Relaxed structures: Fm-3m La(100) on Pnma NiSi(001)

6 cells of La(100) on 5 of NiSi(001), with [01-3] along [120]; the film is strained by +2.5% and +0.2% in the plane and −3.1% along its normal. The learned potential PET-MAD placed the film on the substrate, for up to three pairs of terminations. DFT then relaxed up to 6 Å on each side of the interface, with the rest of the substrate held and the rest of the film rigid, and the same atoms of each slab alone.

The interface (La30Ni50Si50), relaxed in r2SCAN+rVV10:
130
Lattice="-6.657 5.109 0 -3.3285 -10.218 0 0 0 38.4" pbc="T T F"
Si -4.159 -9.282 6.993
Si -7.488 -4.173 6.993
Si -4.159 -4.173 6.993
Si -7.488 0.936 6.993
Si -4.159 0.936 6.993
Ni -5.825 -7.796 7.409
Ni -9.154 -2.687 7.409
Ni -5.825 -2.687 7.409
Ni -2.497 -2.687 7.409
Ni -5.825 2.421 7.409
Ni -9.153 -5.196 8.072
Ni -5.824 -5.196 8.072
Ni -2.496 -5.196 8.072
Ni -5.824 -0.087 8.072
Ni -2.496 -0.087 8.072
Si -7.489 -6.755 8.547
Si -4.161 -6.755 8.547
Si -7.489 -1.646 8.547
Si -4.161 -1.646 8.547
Si -0.832 -1.646 8.547
Si -9.153 -3.497 9.564
Si -5.825 -3.497 9.564
Si -2.496 -3.497 9.564
Si -5.825 1.612 9.564
Si -2.496 1.612 9.564
Ni -7.49 -5.085 10.119
Ni -4.161 -5.085 10.119
Ni -7.49 0.024 10.119
Ni -4.161 0.024 10.119
Ni -0.833 0.024 10.119
Ni -4.161 -7.619 10.78
Ni -7.489 -2.51 10.78
Ni -4.161 -2.51 10.78
Ni -0.832 -2.51 10.78
Ni -4.161 2.599 10.78
Si -5.824 -6.025 11.377
Si -2.496 -6.025 11.377
Si -5.824 -0.916 11.377
Si -2.496 -0.916 11.377
Si -5.824 4.193 11.377
Si -4.161 -9.304 12.291
Si -7.489 -4.195 12.291
Si -4.161 -4.195 12.291
Si -7.489 0.914 12.291
Si -4.161 0.914 12.291
Ni -5.825 -7.705 12.88
Ni -9.153 -2.595 12.88
Ni -5.825 -2.595 12.88
Ni -2.496 -2.595 12.88
Ni -5.825 2.513 12.88
Ni -9.153 -5.15 13.562
Ni -5.825 -5.15 13.562
Ni -2.496 -5.15 13.562
Ni -5.825 -0.041 13.562
Ni -2.496 -0.041 13.562
Si -7.489 -6.749 14.151
Si -4.161 -6.749 14.151
Si -7.489 -1.64 14.151
Si -4.161 -1.64 14.151
Si -0.832 -1.64 14.151
Si -9.133 -3.453 15.073
Si -5.805 -3.477 15.076
Si -2.506 -3.477 15.069
Si -5.824 1.628 15.12
Si -2.497 1.631 15.054
Ni -0.845 0.047 15.574
Ni -7.497 -5.052 15.658
Ni -4.107 -5.076 15.7
Ni -7.481 0.016 15.703
Ni -4.164 0.025 15.715
Ni -4.162 -7.583 16.302
Ni -4.174 -2.529 16.339
Ni -0.898 -2.523 16.338
Ni -4.101 2.575 16.311
Ni -7.444 -2.52 16.363
Si -5.843 4.151 16.847
Si -5.833 -5.994 16.898
Si -2.456 -6.066 17.025
Si -5.798 -0.933 17.032
Si -2.5 -0.939 17.008
Si -4.16 -9.306 17.677
Si -4.131 -4.252 17.943
Si -7.589 1 17.928
Si -7.511 -4.113 17.966
Si -4.099 0.917 18.03
Ni -5.813 2.418 18.241
Ni -5.76 -7.687 18.372
Ni -2.617 -7.741 18.558
Ni -5.599 -2.557 18.632
Ni -2.777 -2.574 18.566
Ni -9.312 -5.199 18.948
Ni -5.883 -5.215 19.043
Ni -5.925 0.005 19.13
Ni -2.248 0.019 19.097
Ni -2.371 -5.216 19.21
Si -7.635 -6.669 19.382
Si -7.459 -1.722 19.644
Si -4.257 -6.574 19.771
Si -4.005 -1.085 20.009
Si -3.931 -9.078 20.376
La -0.758 -2.174 20.567
La -4.176 -3.853 21.207
La -7.618 -4.414 21.276
La -3.341 1.707 21.38
La -6.256 -0.427 22.05
La -2.727 -6.878 22.182
La -3.766 -9.63 23.832
La -3.549 -0.988 23.76
La -5.263 2.675 24.219
La -2.011 -3.912 24.282
La -6.666 -2.94 24.325
La -5.21 -6.123 24.362
La -2.818 -6.896 26.695
La -7.81 -5.193 26.695
La -4.482 -3.49 26.695
La -1.153 -1.787 26.695
La -6.146 -0.084 26.695
La -2.817 1.619 26.695
La -3.648 -9.456 29.406
La -5.312 -6.05 29.406
La -1.984 -4.347 29.406
La -6.976 -2.644 29.406
La -3.648 -0.941 29.406
La -5.312 2.465 29.406
La -2.815 -6.904 31.733
La -7.808 -5.201 31.733
La -4.479 -3.498 31.733
La -1.151 -1.795 31.733
La -6.144 -0.092 31.733
La -2.815 1.611 31.733

The strained slab of Fm-3m La(100) alone (La30), relaxed in r2SCAN+rVV10:
30
Lattice="-6.657 5.109 0 -3.3285 -10.218 0 0 0 24" pbc="T T F"
La -2.756 -6.87 7.171
La -7.748 -5.167 7.172
La -4.421 -3.465 7.173
La -1.093 -1.762 7.172
La -6.085 -0.059 7.172
La -2.756 1.643 7.174
La -3.592 -9.427 9.529
La -5.249 -6.011 9.532
La -1.921 -4.308 9.53
La -6.921 -2.615 9.531
La -3.593 -0.914 9.532
La -5.247 2.501 9.529
La -2.757 -6.87 12.003
La -7.749 -5.167 12.003
La -4.421 -3.464 12.003
La -1.092 -1.761 12.003
La -6.085 -0.058 12.003
La -2.757 1.645 12.003
La -3.587 -9.43 14.714
La -5.251 -6.024 14.714
La -1.923 -4.321 14.714
La -6.916 -2.618 14.714
La -3.587 -0.915 14.714
La -5.251 2.491 14.714
La -2.754 -6.878 17.041
La -7.747 -5.175 17.041
La -4.418 -3.472 17.041
La -1.09 -1.769 17.041
La -6.083 -0.066 17.041
La -2.754 1.637 17.041
